Relaxed structures: I4/mmm TaNi2(001) on P42/mnm CrO2(100)

4 cells of TaNi2(001) on 3 of CrO2(100), with [1-10] along [010]; the film is strained by −0.6% and −1.4% in the plane and +0.9% along its normal. The learned potential PET-MAD placed the film on the substrate, for up to three pairs of terminations. DFT then relaxed up to 6 Å on each side of the interface, with the rest of the substrate held and the rest of the film rigid, and the same atoms of each slab alone.

The interface (18 Cr, 24 Ni, 36 O and 12 Ta atoms), relaxed in r2SCAN+rVV10:
90
Lattice="0 4.4063 0 -8.7424 0 0 0 0 38.4" pbc="T T F"
O -5.828 1.333 6.967
O -2.914 1.333 6.967
O 0 1.333 6.967
Cr -7.285 2.203 7.836
Cr -4.371 2.203 7.836
Cr -1.457 2.203 7.836
O -5.828 3.073 8.706
O -2.914 3.073 8.706
O 0 3.073 8.706
O -7.285 0.87 9.17
O -4.371 0.87 9.17
O -1.457 0.87 9.17
Cr -5.828 0 10.04
Cr -2.914 0 10.04
Cr 0 0 10.04
O -7.285 3.537 10.909
O -4.371 3.537 10.909
O -1.457 3.537 10.909
O -5.828 1.333 11.373
O -2.914 1.333 11.373
O 0 1.333 11.373
Cr -7.285 2.203 12.243
Cr -4.371 2.203 12.243
Cr -1.457 2.203 12.243
O -5.828 3.073 13.112
O -2.914 3.073 13.112
O 0 3.073 13.112
O -7.285 0.87 13.576
O -4.371 0.87 13.576
O -1.457 0.87 13.576
Cr -5.82 4.405 14.418
Cr -2.914 4.395 14.437
Cr -0.009 4.405 14.417
O -7.286 3.546 15.283
O -4.366 3.535 15.324
O -1.462 3.534 15.322
O -5.818 1.315 15.788
O -2.914 1.317 15.815
O -0.01 1.316 15.786
Cr -7.285 2.222 16.526
Cr -4.355 2.207 16.629
Cr -1.473 2.206 16.631
O -8.727 3.054 17.529
O -5.844 3.052 17.53
O -2.914 3.033 17.612
O -7.286 0.972 18.012
O -4.383 0.892 18.118
O -1.446 0.893 18.121
Cr -8.709 4.393 18.681
Cr -5.865 4.397 18.678
Cr -2.916 4.396 18.879
O -4.498 3.422 20.02
O -1.322 3.418 20.024
O -7.285 4.139 20.034
Ni -2.908 2.249 20.584
Ni -7.277 2.491 20.901
Ni -4.828 0.643 21.003
Ni -0.991 0.636 21.009
Ta -7.279 0.404 22.048
Ta -5.005 2.802 22.017
Ta -0.804 2.795 22.028
Ta -2.912 0.607 22.434
Ni -7.269 2.617 23.43
Ni -5.197 0.628 23.486
Ni -0.627 0.619 23.487
Ni -2.896 2.776 23.513
Ni -5.08 2.818 24.75
Ni -0.715 2.807 24.748
Ni -7.283 0.475 24.793
Ni -2.908 0.568 24.851
Ta -5.09 0.561 26.11
Ta -0.719 0.561 26.11
Ta -7.276 2.764 26.11
Ta -2.905 2.764 26.11
Ni -7.277 0.561 27.423
Ni -2.905 0.561 27.423
Ni -5.091 2.764 27.423
Ni -0.72 2.764 27.423
Ni -5.092 0.561 28.695
Ni -0.721 0.561 28.695
Ni -7.278 2.764 28.695
Ni -2.906 2.764 28.695
Ta -7.281 0.556 30.063
Ta -2.91 0.556 30.063
Ta -5.096 2.759 30.063
Ta -0.725 2.759 30.063
Ni -5.097 0.557 31.312
Ni -0.725 0.557 31.312
Ni -7.282 2.76 31.312
Ni -2.911 2.76 31.312

The strained slab of I4/mmm TaNi2(001) alone (24 Ni and 12 Ta atoms), relaxed in r2SCAN+rVV10:
36
Lattice="0 4.4063 0 -8.7424 0 0 0 0 24" pbc="T T F"
Ni -5.161 0.175 6.789
Ni -0.789 0.175 6.789
Ni -7.345 2.394 6.789
Ni -2.974 2.396 6.789
Ta -7.346 0.191 8.066
Ta -2.975 0.192 8.066
Ta -5.159 2.379 8.066
Ta -0.788 2.379 8.066
Ni -5.162 0.153 9.402
Ni -0.791 0.153 9.402
Ni -7.343 2.417 9.402
Ni -2.971 2.419 9.402
Ni -7.348 0.211 10.668
Ni -2.977 0.213 10.668
Ni -5.157 2.359 10.668
Ni -0.786 2.359 10.668
Ta -5.16 0.184 12.003
Ta -0.789 0.184 12.003
Ta -7.345 2.387 12.003
Ta -2.974 2.387 12.003
Ni -7.346 0.184 13.316
Ni -2.975 0.184 13.316
Ni -5.16 2.387 13.316
Ni -0.789 2.387 13.316
Ni -5.161 0.184 14.587
Ni -0.79 0.184 14.587
Ni -7.347 2.387 14.587
Ni -2.976 2.387 14.587
Ta -7.351 0.179 15.956
Ta -2.979 0.179 15.956
Ta -5.165 2.382 15.956
Ta -0.794 2.382 15.956
Ni -5.166 0.18 17.205
Ni -0.795 0.18 17.205
Ni -7.351 2.383 17.205
Ni -2.98 2.383 17.205
